Relaxed structures: Fm-3m CdF2(110) on Ia-3 Gd2O3(110)

4 cells of CdF2(110) on 1 of Gd2O3(110), with [1-11] along [1-1-1]; the film is strained by −0.4% and −0.4% in the plane and +0.6% along its normal. The learned potential PET-MAD placed the film on the substrate, for up to three pairs of terminations. DFT then relaxed up to 6 Å on each side of the interface, with the rest of the substrate held and the rest of the film rigid, and the same atoms of each slab alone.

The interface (40 Cd, 80 F, 40 Gd and 60 O atoms), relaxed in r2SCAN+rVV10:
220
Lattice="9.281 0 0 -3.0936 8.7502 0 0 0 50.4" pbc="T T F"
O 5.227 0.868 7.175
Gd 1.771 5.185 7.247
O 5.501 8.121 7.215
O 3.972 5.198 7.293
Gd 4.447 2.975 7.442
O -0.416 5.6 7.405
Gd -1.784 7.336 7.446
O 2.098 3.131 7.519
Gd 7.387 1.198 7.597
O 6.569 3.303 7.581
Gd 4.451 6.703 8.794
O -0.764 8.646 8.774
O 2.084 6.516 8.916
Gd -1.507 4.33 9.031
O -0.491 2.303 9.067
Gd 1.518 8.736 9.095
O 6.686 6.398 9.202
O 6.862 0.111 9.44
Gd 1.705 2.024 9.375
O 4.056 2.179 9.442
O 6.68 3.291 10.838
O 4.108 5.671 10.816
Gd -1.333 7.495 10.797
O -0.475 5.331 10.927
Gd 7.919 1.392 11.004
Gd 1.743 5.739 11.013
O 2.074 3.516 11.075
O 0.865 0.794 11.176
Gd 4.456 3.443 11.235
O 0.834 7.917 11.16
O 3.95 8.743 12.524
Gd 7.54 4.512 12.606
O -2.355 6.801 12.618
O 3.833 1.873 12.749
Gd 1.547 2.188 12.843
Gd 4.641 6.563 12.843
O -0.739 2.502 12.938
O 2.355 6.324 13.068
Gd 1.741 8.613 13.081
O 5.331 4.383 13.163
Gd 7.928 0.957 14.5
O 2.238 3.554 14.572
O -0.856 5.189 14.585
O 1.01 0.875 14.666
Gd 4.447 3.007 14.738
Gd -1.741 7.382 14.738
O 0.489 7.807 14.81
O 5.699 1.107 14.904
O 5.177 7.485 14.891
Gd 1.353 5.606 14.975
O 5.448 4.3 16.313
O 8.271 2.14 16.407
Gd 1.353 2.325 16.395
O 2.605 6.7 16.538
Gd 4.641 0 16.632
Gd -1.547 4.375 16.632
O 3.582 2.05 16.727
Gd 4.835 6.426 16.87
O -2.083 6.61 16.857
O 0.739 4.45 16.952
Gd 4.835 3.144 18.289
O 1.01 1.265 18.374
O 0.489 7.643 18.361
O 5.699 0.943 18.455
Gd 7.928 1.368 18.527
Gd 1.741 5.743 18.527
O 5.177 7.875 18.599
O 7.043 3.562 18.68
O 3.95 5.196 18.693
Gd -1.741 7.794 18.764
O 0.865 4.381 20.102
Gd 4.431 0.14 20.193
O 3.822 2.426 20.182
O 6.935 6.245 20.333
Gd 1.541 2.194 20.399
Gd 4.646 6.557 20.435
O 2.362 6.889 20.519
O 8.543 1.951 20.631
Gd -1.333 4.233 20.632
O 2.222 0.008 20.753
Gd 1.768 5.368 22.106
O 5.251 0.811 22.202
O 5.337 7.904 22.174
Gd 4.426 3.031 22.296
O 4.092 5.271 22.264
Gd -1.741 7.356 22.338
O 2.052 3.122 22.438
O 6.674 3.417 22.365
Gd 7.5 1.201 22.53
O -0.47 5.45 22.477
O -0.797 8.671 23.945
Gd 4.47 6.745 24.047
O -0.519 2.276 24.104
Gd -1.519 4.33 24.098
O 2.078 6.513 24.061
O 6.653 6.25 24.203
Gd 4.646 0.048 24.314
Gd 1.703 2.009 24.333
O 6.876 0.072 24.375
O 4.004 2.295 24.361
Cd -1.631 7.499 25.808
F 4.014 5.391 25.919
Cd 7.791 1.141 26.041
F 6.817 3.405 25.996
F -0.527 5.257 25.955
F 2.05 3.418 26.071
Cd 1.676 5.666 26.068
Cd 4.573 3.236 26.216
F 5.355 7.634 26.158
F 0.626 7.745 26.24
F 0.895 0.977 26.264
F 5.37 1.043 26.325
F 8.473 2.28 27.905
F -2.163 6.588 27.875
Cd -1.503 4.432 28.013
F 5.444 4.444 28.042
F 2.43 6.591 27.965
Cd 4.729 6.619 28.038
Cd 4.637 0.019 28.143
F 7.013 0.05 28.112
Cd 1.505 2.236 28.11
F 3.796 2.33 28.079
F 0.804 4.461 28.1
F 2.387 0.129 28.251
Cd 7.729 1.138 29.943
F 6.988 3.319 29.924
F 3.888 5.528 29.94
Cd -1.518 7.694 29.938
F 5.485 7.653 29.936
F 0.704 1.173 29.973
F 5.4 1.163 29.967
F 2.332 3.323 29.994
Cd 4.658 3.35 29.964
F -0.791 5.516 29.953
Cd 1.575 5.494 29.956
F 0.843 7.636 29.986
F 2.335 0.042 31.856
Cd 4.657 0.042 31.856
F 6.979 0.046 31.856
F -0.758 2.229 31.856
Cd 1.564 2.23 31.856
F 3.885 2.234 31.856
Cd -1.53 4.417 31.856
F 0.792 4.421 31.856
F 5.429 4.417 31.856
F -2.302 6.609 31.856
F 2.335 6.604 31.856
Cd 4.657 6.605 31.856
F 0.792 1.14 33.768
F 5.429 1.135 33.769
Cd 7.751 1.136 33.769
F 2.335 3.323 33.769
Cd 4.657 3.323 33.769
F 6.979 3.327 33.768
F -0.758 5.51 33.769
Cd 1.563 5.511 33.769
F 3.885 5.515 33.768
Cd -1.53 7.698 33.769
F 0.792 7.702 33.768
F 5.429 7.698 33.769
F 2.335 0.042 35.681
Cd 4.657 0.042 35.681
F 6.979 0.046 35.681
F -0.758 2.229 35.681
Cd 1.564 2.23 35.681
F 3.885 2.234 35.681
Cd -1.53 4.417 35.681
F 0.792 4.421 35.681
F 5.429 4.417 35.681
F -2.302 6.609 35.681
F 2.335 6.604 35.681
Cd 4.657 6.605 35.681
F 0.792 1.14 37.593
F 5.429 1.135 37.593
Cd 7.751 1.136 37.593
F 2.335 3.323 37.593
Cd 4.657 3.323 37.593
F 6.979 3.327 37.593
F -0.758 5.51 37.593
Cd 1.563 5.511 37.593
F 3.885 5.515 37.593
Cd -1.53 7.698 37.593
F 0.792 7.702 37.593
F 5.429 7.698 37.593
F 2.334 0.036 39.5
Cd 4.658 0.041 39.467
F 6.982 0.047 39.502
F -0.76 2.223 39.5
Cd 1.564 2.228 39.467
F 3.888 2.235 39.502
Cd -1.53 4.416 39.467
F 0.794 4.422 39.502
F 5.427 4.411 39.5
F -2.3 6.61 39.502
F 2.334 6.598 39.5
Cd 4.658 6.604 39.467
F 0.781 1.118 41.363
F 5.442 1.149 41.361
F 2.349 3.337 41.361
F 6.968 3.306 41.363
F -0.745 5.524 41.361
F 3.874 5.493 41.363
F 0.781 7.681 41.363
F 5.442 7.712 41.361
Cd 7.751 1.133 41.494
Cd 4.657 3.321 41.494
Cd 1.564 5.508 41.494
Cd -1.53 7.696 41.494
Cd 4.659 0.041 43.16
Cd 1.565 2.228 43.16
Cd -1.528 4.416 43.16
Cd 4.659 6.604 43.16
F 2.378 0.092 43.349
F -0.715 2.279 43.349
F 5.472 4.467 43.349
F 2.378 6.654 43.349
F 3.844 2.175 43.35
F 0.75 4.362 43.35
F 6.938 6.55 43.35
F 3.844 8.737 43.35

The strained slab of Fm-3m CdF2(110) alone (40 Cd and 80 F atoms), relaxed in r2SCAN+rVV10:
120
Lattice="9.281 0 0 -3.0936 8.7502 0 0 0 30.72" pbc="T T F"
F 5.461 1.182 6.749
F 0.744 7.637 6.749
F 0.744 1.075 6.751
F 6.931 3.263 6.75
F 2.368 3.369 6.75
F 3.838 5.449 6.75
F -0.726 5.556 6.75
F 5.461 7.745 6.751
Cd 7.743 1.129 6.93
Cd 4.65 3.316 6.932
Cd 1.556 5.503 6.931
Cd -1.538 7.691 6.931
Cd 4.65 0.034 8.607
Cd 1.556 2.222 8.608
Cd -1.537 4.41 8.608
Cd 4.65 6.598 8.608
F 2.34 0.05 8.72
F 6.96 0.021 8.719
F -0.754 2.237 8.719
F 3.866 2.207 8.721
F 0.772 4.395 8.72
F 5.434 4.425 8.72
F -2.321 6.582 8.72
F 2.34 6.612 8.719
F 0.786 1.133 10.579
F 5.42 1.123 10.577
Cd 7.744 1.129 10.616
F 2.327 3.311 10.578
Cd 4.651 3.317 10.616
F 6.974 3.321 10.578
F -0.768 5.499 10.579
Cd 1.556 5.504 10.616
F 3.88 5.508 10.579
Cd -1.537 7.692 10.616
F 0.786 7.697 10.578
F 5.42 7.687 10.579
F 2.329 0.035 12.491
Cd 4.651 0.035 12.491
F 6.973 0.039 12.491
F -0.765 2.222 12.491
Cd 1.557 2.223 12.491
F 3.879 2.227 12.491
Cd -1.537 4.41 12.491
F 0.785 4.414 12.491
F 5.423 4.41 12.491
F -2.308 6.602 12.491
F 2.329 6.597 12.491
Cd 4.651 6.598 12.491
F 0.785 1.133 14.403
F 5.423 1.128 14.403
Cd 7.744 1.129 14.403
F 2.329 3.316 14.403
Cd 4.651 3.316 14.403
F 6.973 3.32 14.403
F -0.765 5.503 14.403
Cd 1.557 5.504 14.403
F 3.879 5.508 14.403
Cd -1.537 7.691 14.403
F 0.785 7.696 14.403
F 5.423 7.691 14.403
F 2.329 0.035 16.316
Cd 4.651 0.035 16.316
F 6.973 0.039 16.315
F -0.765 2.222 16.316
Cd 1.557 2.223 16.316
F 3.879 2.227 16.315
Cd -1.537 4.41 16.316
F 0.785 4.414 16.315
F 5.423 4.41 16.316
F -2.308 6.602 16.315
F 2.329 6.597 16.316
Cd 4.651 6.598 16.316
F 0.785 1.133 18.228
F 5.423 1.128 18.228
Cd 7.744 1.129 18.228
F 2.329 3.316 18.228
Cd 4.651 3.316 18.228
F 6.973 3.32 18.228
F -0.765 5.503 18.228
Cd 1.557 5.504 18.228
F 3.879 5.508 18.228
Cd -1.537 7.691 18.228
F 0.785 7.696 18.228
F 5.423 7.691 18.228
F 2.327 0.029 20.135
Cd 4.651 0.034 20.102
F 6.975 0.04 20.136
F -0.766 2.216 20.135
Cd 1.558 2.221 20.102
F 3.881 2.228 20.136
Cd -1.536 4.409 20.102
F 0.788 4.415 20.136
F 5.421 4.404 20.135
F -2.306 6.603 20.136
F 2.327 6.591 20.135
Cd 4.651 6.597 20.102
F 0.774 1.111 21.997
F 5.436 1.142 21.996
F 2.342 3.33 21.996
F 6.962 3.299 21.997
F -0.751 5.517 21.996
F 3.868 5.486 21.997
F 0.774 7.674 21.997
F 5.436 7.705 21.996
Cd 7.745 1.126 22.129
Cd 4.651 3.314 22.129
Cd 1.558 5.501 22.129
Cd -1.536 7.689 22.129
Cd 4.653 0.034 23.795
Cd 1.559 2.221 23.795
Cd -1.535 4.409 23.795
Cd 4.653 6.597 23.795
F 2.372 0.085 23.984
F 3.838 2.168 23.985
F -0.722 2.272 23.984
F 0.744 4.355 23.985
F 5.466 4.46 23.984
F 6.931 6.543 23.985
F 2.372 6.647 23.984
F 3.837 8.73 23.985

The interface (40 Cd, 80 F, 40 Gd and 60 O atoms), relaxed in r2SCAN+rVV10:
220
Lattice="9.281 0 0 -3.0936 8.7502 0 0 0 50.4" pbc="T T F"
O 0.876 4.303 7.119
O 3.855 2.333 7.185
Gd 4.344 0.209 7.318
O 6.716 5.975 7.35
O 2.48 7.079 7.399
Gd 1.564 2.264 7.493
Gd 4.66 6.597 7.508
O 2.286 0.023 7.72
O -0.645 2.017 7.691
Gd -1.237 4.229 7.655
Gd 1.751 5.41 8.813
O 5.312 7.934 9.026
O 5.322 0.85 9.101
O 4.087 5.288 9.09
Gd -1.749 7.345 9.103
Gd 4.469 3.035 9.194
O 6.683 3.417 9.325
O -0.466 5.474 9.338
Gd 7.563 1.28 9.425
O 2.132 3.162 9.394
O -0.739 8.64 10.737
O 2.097 6.539 10.817
Gd 4.433 6.73 10.863
O -0.471 2.337 10.995
Gd 4.632 0 11.088
Gd -1.538 4.38 11.076
O 6.663 6.421 11.136
Gd 1.75 2.035 11.302
O 4.095 2.215 11.311
O 6.93 0.077 11.394
O 6.676 3.268 12.748
Gd -1.353 7.519 12.676
O -0.489 5.319 12.842
O 4.104 5.64 12.761
Gd 7.928 1.368 12.914
Gd 1.741 5.743 12.914
O 2.084 3.5 12.986
O 0.856 0.821 13.08
O 0.856 7.937 13.067
Gd 4.447 3.418 13.152
O 3.95 8.743 14.489
Gd 7.54 4.512 14.571
O -2.355 6.801 14.583
O 3.833 1.873 14.714
Gd 1.547 2.188 14.808
Gd 4.641 6.563 14.808
O -0.739 2.502 14.903
O 2.355 6.324 15.033
Gd 1.741 8.613 15.046
O 5.331 4.383 15.128
Gd 7.928 0.957 16.465
O 2.238 3.554 16.537
O -0.856 5.189 16.55
O 1.01 0.875 16.631
Gd 4.447 3.007 16.703
Gd -1.741 7.382 16.703
O 0.489 7.807 16.775
O 5.699 1.107 16.869
Gd 1.353 5.606 16.94
O 5.177 7.485 16.856
O 5.448 4.3 18.278
O 8.271 2.14 18.372
Gd 1.353 2.325 18.36
O 2.605 6.7 18.503
Gd 4.641 0 18.597
Gd -1.547 4.375 18.597
O 3.582 2.05 18.692
Gd 4.835 6.426 18.835
O -2.083 6.61 18.822
O 0.739 4.45 18.917
O 1.017 1.248 20.315
Gd 4.845 3.141 20.258
O 0.484 7.654 20.334
O 5.702 0.935 20.433
Gd 7.935 1.358 20.474
Gd 1.737 5.752 20.51
O 7.056 3.557 20.637
O 5.167 7.871 20.56
O 3.939 5.193 20.652
Gd -1.757 7.788 20.715
O 0.883 4.362 22.11
Gd 4.444 0.13 22.172
O 3.89 2.438 22.185
O 6.899 6.259 22.288
Gd 1.592 2.192 22.352
Gd 4.585 6.545 22.408
O 2.31 6.871 22.507
O 8.575 1.896 22.593
Gd -1.346 4.238 22.612
O 2.239 0.011 22.705
Gd 1.68 5.243 24.124
O 3.991 5.22 24.12
O 5.341 7.87 24.147
O 5.289 0.805 24.203
Gd -1.752 7.407 24.201
Gd 4.496 3.072 24.325
O 6.765 3.319 24.259
Gd 7.483 1.149 24.403
O 2.125 3.01 24.371
O -0.553 5.578 24.355
Cd 4.563 6.506 25.922
F 2.162 6.64 25.922
F -0.801 8.711 25.907
F -0.657 2.058 26.108
Cd -1.536 4.409 26.064
Cd 4.67 0.04 26.198
Cd 1.624 2.266 26.317
F 5.358 4.325 26.298
F 0.839 4.415 26.323
F 6.844 6.586 26.269
F 3.923 2.164 26.353
F 3.886 8.722 26.376
F 7.116 3.312 28.048
F 3.838 5.675 27.992
F 0.782 7.755 28.036
F 0.902 1.15 28.092
F -0.755 5.549 28.089
Cd 1.564 5.556 28.105
Cd -1.532 7.682 28.11
Cd 7.795 1.123 28.179
F 5.473 1.164 28.174
F 2.427 3.378 28.203
Cd 4.723 3.366 28.179
F 5.507 7.769 28.205
F 2.371 0.05 30.005
Cd 4.679 0.066 30.021
F -0.703 2.24 30.018
Cd 1.613 2.255 30.038
Cd -1.483 4.442 29.993
F 0.811 4.446 30.019
F 5.463 4.461 29.988
F -2.262 6.604 30.048
F 2.337 6.631 29.999
Cd 4.677 6.64 29.986
F 6.988 0.06 30.066
F 3.928 2.254 30.056
F 0.828 1.167 31.919
F 5.465 1.162 31.919
Cd 7.787 1.163 31.919
F 2.371 3.35 31.919
Cd 4.693 3.35 31.919
F 7.015 3.354 31.919
F -0.722 5.537 31.919
Cd 1.6 5.538 31.919
F 3.921 5.542 31.919
Cd -1.494 7.725 31.919
F 0.828 7.73 31.919
F 5.465 7.725 31.919
F 2.371 0.069 33.832
Cd 4.693 0.069 33.832
F 7.015 0.073 33.831
F -0.722 2.256 33.832
Cd 1.6 2.257 33.832
F 3.921 2.261 33.831
Cd -1.494 4.444 33.832
F 0.828 4.448 33.831
F 5.465 4.444 33.832
F -2.266 6.636 33.831
F 2.371 6.631 33.832
Cd 4.693 6.632 33.832
F 0.828 1.167 35.744
F 5.465 1.162 35.744
Cd 7.787 1.163 35.744
F 2.371 3.35 35.744
Cd 4.693 3.35 35.744
F 7.015 3.354 35.744
F -0.722 5.537 35.744
Cd 1.6 5.538 35.744
F 3.921 5.542 35.744
Cd -1.494 7.725 35.744
F 0.828 7.73 35.744
F 5.465 7.725 35.744
F 2.371 0.069 37.656
Cd 4.693 0.069 37.656
F 7.015 0.073 37.656
F -0.722 2.256 37.656
Cd 1.6 2.257 37.656
F 3.921 2.261 37.656
Cd -1.494 4.444 37.656
F 0.828 4.448 37.656
F 5.465 4.444 37.656
F -2.266 6.636 37.656
F 2.371 6.631 37.656
Cd 4.693 6.632 37.656
Cd 7.787 1.162 39.53
Cd 4.694 3.349 39.53
Cd 1.6 5.537 39.53
Cd -1.494 7.724 39.53
F 0.83 1.168 39.564
F 5.463 1.156 39.563
F 2.37 3.344 39.563
F 7.017 3.356 39.564
F -0.724 5.531 39.563
F 3.924 5.543 39.564
F 0.83 7.731 39.564
F 5.463 7.719 39.563
F 2.385 0.083 41.424
F 7.004 0.051 41.425
F 3.91 2.239 41.425
F -0.709 2.27 41.424
F 0.817 4.427 41.425
F 5.478 4.458 41.424
F -2.277 6.614 41.425
F 2.385 6.645 41.424
Cd 4.694 0.066 41.557
Cd 1.6 2.254 41.557
Cd -1.494 4.441 41.557
Cd 4.694 6.629 41.557
Cd 7.788 1.162 43.223
Cd 4.695 3.349 43.223
Cd 1.601 5.537 43.223
Cd -1.492 7.724 43.223
F 0.786 1.108 43.413
F 5.508 1.212 43.412
F 6.974 3.295 43.413
F 2.414 3.4 43.412
F 3.88 5.483 43.413
F -0.679 5.587 43.412
F 0.786 7.671 43.413
F 5.508 7.775 43.412
